Relaxed point defects in Nb5N6 (P63/mcm)

Each is one defect in a periodic cell, named by the atoms that it adds and removes. Nearby atoms may have rearranged, and its site needn't be the most stable one. Unless it was free, the lattice is the bulk crystal's, which may come from another functional.

Os in place of one Nb atom (N48Nb39Os), relaxed in r2SCAN:
88
Lattice="0 0 10.4047 10.4206 0 0 -5.2103 9.0245 0" pbc="T T T"
Nb 2.409 1.62 0
Nb 8.017 1.621 0
Nb 5.213 2.944 0.003
Os 0.003 3.01 0.001
Nb 0.003 5.788 0
Nb 5.213 6.018 0
Nb -2.544 7.555 0.002
Nb 2.551 7.555 0.002
N 3.399 0.015 1.259
N 8.644 0.021 1.261
N 0.861 1.554 1.327
N 6.132 1.566 1.259
N -1.687 2.993 1.327
N 3.481 2.963 1.261
N 0.834 4.481 1.327
N 6.028 4.514 1.263
N -1.696 6.045 1.261
N 3.503 6.064 1.263
N 0.898 7.448 1.259
N -4.312 7.476 1.263
Nb 6.901 0.016 2.593
Nb 4.357 1.456 2.593
Nb 9.568 1.461 2.643
Nb 1.772 3.043 2.642
Nb 6.952 3.066 2.623
Nb -0.911 4.525 2.642
Nb 4.3 4.513 2.604
Nb -3.447 5.98 2.604
Nb 1.787 5.988 2.623
Nb -0.829 7.557 2.593
Nb 4.366 7.562 2.604
Nb -3.52 9 2.623
N 8.636 0 3.938
N 0.888 1.512 3.942
N 6.089 1.546 3.93
N 3.503 2.967 3.938
N 8.684 2.992 3.943
N 0.858 4.525 3.942
N 6.034 4.518 3.937
N -1.71 6.063 3.938
N 3.504 6.058 3.937
N -4.318 7.479 3.937
N 0.903 7.495 3.93
N -1.773 9.012 3.93
Nb 2.587 1.518 5.203
Nb 7.838 1.517 5.203
Nb 0.003 3.01 5.204
Nb 5.213 2.991 5.204
Nb 0.003 5.993 5.204
Nb 5.213 6.018 5.204
Nb -2.586 7.531 5.203
Nb 2.591 7.531 5.203
N 1.79 0 6.469
N 4.337 1.547 6.477
N 9.538 1.512 6.464
N 1.743 2.992 6.465
N 6.923 2.967 6.469
N -0.852 4.525 6.465
N 4.393 4.518 6.47
N -3.498 6.057 6.47
N 1.716 6.063 6.469
N -0.897 7.495 6.477
N 4.324 7.479 6.47
N 1.779 9.013 6.477
Nb 3.525 0.016 7.814
Nb 0.859 1.461 7.764
Nb 6.069 1.456 7.814
Nb 8.654 3.043 7.764
Nb 3.474 3.066 7.784
Nb 0.917 4.525 7.764
Nb 6.126 4.512 7.803
Nb -1.782 5.988 7.784
Nb 3.453 5.98 7.803
Nb -4.36 7.562 7.803
Nb 0.834 7.557 7.814
Nb 3.526 9 7.784
N 1.782 0.02 9.146
N 7.027 0.015 9.148
N -0.855 1.555 9.079
N 4.294 1.566 9.148
N 1.692 2.994 9.08
N 6.945 2.964 9.146
N -0.828 4.481 9.08
N 4.398 4.514 9.144
N 1.702 6.046 9.146
N -3.497 6.064 9.144
N -0.893 7.449 9.148
N 4.318 7.476 9.144

Os in place of one N atom (N47Nb40Os), relaxed in r2SCAN:
88
Lattice="0 0 10.4047 10.4206 0 0 -5.2103 9.0245 0" pbc="T T T"
Nb 7.819 1.502 0.004
Nb 0.002 3.013 0.014
Nb 5.196 3.002 0.021
Nb -0.015 6.022 0.021
Nb 5.212 6.012 0.014
Nb 2.609 7.523 0.004
N 0.855 4.514 1.249
N 6.066 4.51 1.249
N 3.463 0 1.275
N 8.654 0 1.267
N 0.902 1.533 1.275
N 6.113 1.537 1.276
N -1.71 2.966 1.277
N 3.504 2.962 1.267
N -1.706 6.063 1.267
N 3.5 6.059 1.277
N -4.309 7.491 1.275
N 0.903 7.487 1.276
Nb 1.727 0 2.589
Nb 6.924 0 2.606
Nb -0.828 1.463 2.599
Nb 4.404 1.465 2.593
Nb 1.788 3.038 2.588
Nb 6.996 3.05 2.591
Nb -0.889 4.504 2.587
Nb 4.321 4.52 2.587
Nb -3.423 5.986 2.588
Nb 1.785 5.974 2.591
Nb -0.806 7.56 2.593
Nb 4.383 7.561 2.599
N 3.508 0 3.917
N 8.657 0 3.947
N 0.882 1.545 3.927
N 6.138 1.563 3.935
N -1.687 2.969 3.947
N 3.545 3 3.91
N 0.888 4.499 3.874
N 6.098 4.525 3.874
N -1.665 6.024 3.91
N 3.523 6.056 3.947
N 0.928 7.462 3.935
N 6.092 7.479 3.927
Nb 2.74 1.548 5.224
Nb 7.818 1.519 5.19
Nb 0.053 3.109 5.231
Nb 5.259 3.141 5.201
Nb 0.049 5.884 5.201
Nb 5.264 5.915 5.231
Nb -2.47 7.476 5.224
Nb 2.608 7.506 5.19
Os 1 0 5.755
N 6.998 0 6.471
N 4.331 1.555 6.491
N 9.503 1.56 6.489
N 1.722 3.029 6.501
N 6.923 2.963 6.488
N -0.852 4.508 6.539
N 4.359 4.516 6.539
N 6.932 5.996 6.501
N 1.713 6.062 6.488
N -0.88 7.47 6.491
N 4.292 7.464 6.489
Nb 3.463 0 7.782
Nb 8.705 0 7.841
Nb 6.036 1.455 7.811
Nb 8.64 3.048 7.833
Nb 3.433 3.051 7.826
Nb 0.904 4.534 7.843
Nb 6.114 4.491 7.843
Nb -1.777 5.973 7.826
Nb 3.429 5.976 7.833
Nb 0.826 7.57 7.811
Nb 0.795 1.527 7.875
Nb 6.006 7.497 7.875
N 1.713 0 9.094
N 6.967 0 9.146
N 4.302 1.529 9.134
N -0.909 7.496 9.134
N 9.506 1.533 9.167
N 1.732 3.011 9.167
N 6.913 2.952 9.152
N -0.848 4.519 9.175
N 4.362 4.506 9.175
N 6.942 6.013 9.167
N 1.702 6.073 9.152
N 4.295 7.491 9.167
Nb 2.592 1.46 10.382
Nb -2.618 7.564 10.382
